Relaxed structures: Ba3FeTa2O9

Biaxial strain was applied to Ba3FeTa2O9 in the (0001) plane. Positive strain is tensile. Indices refer to the conventional cell of the ordered crystal (P-3m1). On the cubic axes of the simpler crystal in which Fe and Ta aren't told apart, (0001) is of the type {111}. The atoms and the rest of the lattice relaxed, so that the only stress is the imposed one.

Ba3FeTa2O9 (P-3m1), spin-polarized, relaxed in r2SCAN+rVV10:
{"group": "P-3m1", "cell": {"a": 5.754, "c": 7.09}, "sites": [["Ba", "1a", 0, 0, 0], ["Ba", "2d", "1/3", "2/3", 0.3388], ["Fe", "1b", 0, 0, 0.5], ["O", "3e", 0, 0.5, 0], ["O", "6i", 0.1712, 0.3425, 0.6746], ["Ta", "2d", "1/3", "2/3", 0.825]]}

Ba3FeTa2O9 (P-3m1), -3% biaxial strain in the (0001) plane, spin-polarized, relaxed in r2SCAN:
{"group": "P-3m1", "cell": {"a": 5.601, "c": 7.259}, "sites": [["Ba", "1a", 0, 0, 0], ["Ba", "2d", "1/3", "2/3", 0.3425], ["Fe", "1b", 0, 0, 0.5], ["O", "3e", 0, 0.5, 0], ["O", "6i", 0.1693, 0.3385, 0.6758], ["Ta", "2d", "1/3", "2/3", 0.8259]]}

Ba3FeTa2O9 (P-3m1), -3% biaxial strain in the (0001) plane, spin-polarized, relaxed in PBEsol:
{"group": "P-3m1", "cell": {"a": 5.567, "c": 7.217}, "sites": [["Ba", "1a", 0, 0, 0], ["Ba", "2d", "1/3", "2/3", 0.3435], ["Fe", "1b", 0, 0, 0.5], ["O", "3e", 0, 0.5, 0], ["O", "6i", 0.1682, 0.3363, 0.6747], ["Ta", "2d", "1/3", "2/3", 0.8256]]}

Ba3FeTa2O9 (P-3m1), -3% biaxial strain in the (0001) plane, spin-polarized, relaxed in r2SCAN+rVV10:
{"group": "P-3m1", "cell": {"a": 5.581, "c": 7.236}, "sites": [["Ba", "1a", 0, 0, 0], ["Ba", "2d", "1/3", "2/3", 0.3426], ["Fe", "1b", 0, 0, 0.5], ["O", "3e", 0, 0.5, 0], ["O", "6i", 0.1689, 0.3377, 0.6753], ["Ta", "2d", "1/3", "2/3", 0.8258]]}

Ba3FeTa2O9 (P-3m1), -1.5% biaxial strain in the (0001) plane, spin-polarized, relaxed in r2SCAN:
{"group": "P-3m1", "cell": {"a": 5.688, "c": 7.184}, "sites": [["Ba", "1a", 0, 0, 0], ["Ba", "2d", "1/3", "2/3", 0.3404], ["Fe", "1b", 0, 0, 0.5], ["O", "3e", 0, 0.5, 0], ["O", "6i", 0.1705, 0.3409, 0.6755], ["Ta", "2d", "1/3", "2/3", 0.8255]]}

Ba3FeTa2O9 (P-3m1), -1.5% biaxial strain in the (0001) plane, spin-polarized, relaxed in PBEsol:
{"group": "P-3m1", "cell": {"a": 5.653, "c": 7.133}, "sites": [["Ba", "1a", 0, 0, 0], ["Ba", "2d", "1/3", "2/3", 0.3411], ["Fe", "1b", 0, 0, 0.5], ["O", "3e", 0, 0.5, 0], ["O", "6i", 0.1693, 0.3386, 0.6741], ["Ta", "2d", "1/3", "2/3", 0.8252]]}

Ba3FeTa2O9 (P-3m1), -1.5% biaxial strain in the (0001) plane, spin-polarized, relaxed in r2SCAN+rVV10:
{"group": "P-3m1", "cell": {"a": 5.668, "c": 7.159}, "sites": [["Ba", "1a", 0, 0, 0], ["Ba", "2d", "1/3", "2/3", 0.3405], ["Fe", "1b", 0, 0, 0.5], ["O", "3e", 0, 0.5, 0], ["O", "6i", 0.17, 0.34, 0.6749], ["Ta", "2d", "1/3", "2/3", 0.8254]]}

Ba3FeTa2O9 (P-3m1), +1.5% biaxial strain in the (0001) plane, spin-polarized, relaxed in r2SCAN (doubtful: the cells may be in different spin or electronic states, so their differences needn't come from the stated change):
{"group": "P-3m1", "cell": {"a": 5.861, "c": 7.033}, "sites": [["Ba", "1a", 0, 0, 0], ["Ba", "2d", "1/3", "2/3", 0.3365], ["Fe", "1b", 0, 0, 0.5], ["O", "3e", 0, 0.5, 0], ["O", "6i", 0.1737, 0.3473, 0.6744], ["Ta", "2d", "1/3", "2/3", 0.8241]]}

Ba3FeTa2O9 (P-3m1), +1.5% biaxial strain in the (0001) plane, spin-polarized, relaxed in PBEsol:
{"group": "P-3m1", "cell": {"a": 5.825, "c": 6.987}, "sites": [["Ba", "1a", 0, 0, 0], ["Ba", "2d", "1/3", "2/3", 0.3374], ["Fe", "1b", 0, 0, 0.5], ["O", "3e", 0, 0.5, 0], ["O", "6i", 0.1718, 0.3435, 0.6733], ["Ta", "2d", "1/3", "2/3", 0.8244]]}

Ba3FeTa2O9 (P-3m1), +1.5% biaxial strain in the (0001) plane, spin-polarized, relaxed in r2SCAN+rVV10 (doubtful: the cells may be in different spin or electronic states, so their differences needn't come from the stated change):
{"group": "P-3m1", "cell": {"a": 5.84, "c": 7.007}, "sites": [["Ba", "1a", 0, 0, 0], ["Ba", "2d", "1/3", "2/3", 0.3367], ["Fe", "1b", 0, 0, 0.5], ["O", "3e", 0, 0.5, 0], ["O", "6i", 0.1731, 0.3463, 0.6739], ["Ta", "2d", "1/3", "2/3", 0.8241]]}

Ba3FeTa2O9 (P-3m1), +3% biaxial strain in the (0001) plane, spin-polarized, relaxed in r2SCAN (doubtful: the cells may be in different spin or electronic states, so their differences needn't come from the stated change):
{"group": "P-3m1", "cell": {"a": 5.948, "c": 6.975}, "sites": [["Ba", "1a", 0, 0, 0], ["Ba", "2d", "1/3", "2/3", 0.3349], ["Fe", "1b", 0, 0, 0.5], ["O", "3e", 0, 0.5, 0], ["O", "6i", 0.1751, 0.3502, 0.6738], ["Ta", "2d", "1/3", "2/3", 0.8236]]}

Ba3FeTa2O9 (P-3m1), +3% biaxial strain in the (0001) plane, spin-polarized, relaxed in PBEsol:
{"group": "P-3m1", "cell": {"a": 5.911, "c": 6.924}, "sites": [["Ba", "1a", 0, 0, 0], ["Ba", "2d", "1/3", "2/3", 0.3358], ["Fe", "1b", 0, 0, 0.5], ["O", "3e", 0, 0.5, 0], ["O", "6i", 0.1731, 0.3463, 0.6728], ["Ta", "2d", "1/3", "2/3", 0.8239]]}

Ba3FeTa2O9 (P-3m1), +3% biaxial strain in the (0001) plane, spin-polarized, relaxed in r2SCAN+rVV10 (doubtful: the cells may be in different spin or electronic states, so their differences needn't come from the stated change):
{"group": "P-3m1", "cell": {"a": 5.927, "c": 6.949}, "sites": [["Ba", "1a", 0, 0, 0], ["Ba", "2d", "1/3", "2/3", 0.3351], ["Fe", "1b", 0, 0, 0.5], ["O", "3e", 0, 0.5, 0], ["O", "6i", 0.1746, 0.3492, 0.6734], ["Ta", "2d", "1/3", "2/3", 0.8236]]}

Ba3FeTa2O9 (P-3m1), +3% biaxial strain in the (0001) plane, other dimensions held, spin-polarized, relaxed in r2SCAN (doubtful: the cells may be in different spin or electronic states, so their differences needn't come from the stated change):
{"group": "P-3m1", "cell": {"a": 5.948, "c": 7.117}, "sites": [["Ba", "1a", 0, 0, 0], ["Ba", "2d", "1/3", "2/3", 0.3354], ["Fe", "1b", 0, 0, 0.5], ["O", "3e", 0, 0.5, 0], ["O", "6i", 0.1753, 0.3507, 0.6758], ["Ta", "2d", "1/3", "2/3", 0.8242]]}

Ba3FeTa2O9 (P-3m1), +3% biaxial strain in the (0001) plane, other dimensions held, spin-polarized, relaxed in PBEsol:
{"group": "P-3m1", "cell": {"a": 5.911, "c": 7.057}, "sites": [["Ba", "1a", 0, 0, 0], ["Ba", "2d", "1/3", "2/3", 0.3365], ["Fe", "1b", 0, 0, 0.5], ["O", "3e", 0, 0.5, 0], ["O", "6i", 0.1734, 0.3468, 0.6746], ["Ta", "2d", "1/3", "2/3", 0.8245]]}

Ba3FeTa2O9 (P-3m1), +3% biaxial strain in the (0001) plane, other dimensions held, spin-polarized, relaxed in r2SCAN+rVV10 (doubtful: the cells may be in different spin or electronic states, so their differences needn't come from the stated change):
{"group": "P-3m1", "cell": {"a": 5.927, "c": 7.089}, "sites": [["Ba", "1a", 0, 0, 0], ["Ba", "2d", "1/3", "2/3", 0.3357], ["Fe", "1b", 0, 0, 0.5], ["O", "3e", 0, 0.5, 0], ["O", "6i", 0.1748, 0.3497, 0.6753], ["Ta", "2d", "1/3", "2/3", 0.8242]]}
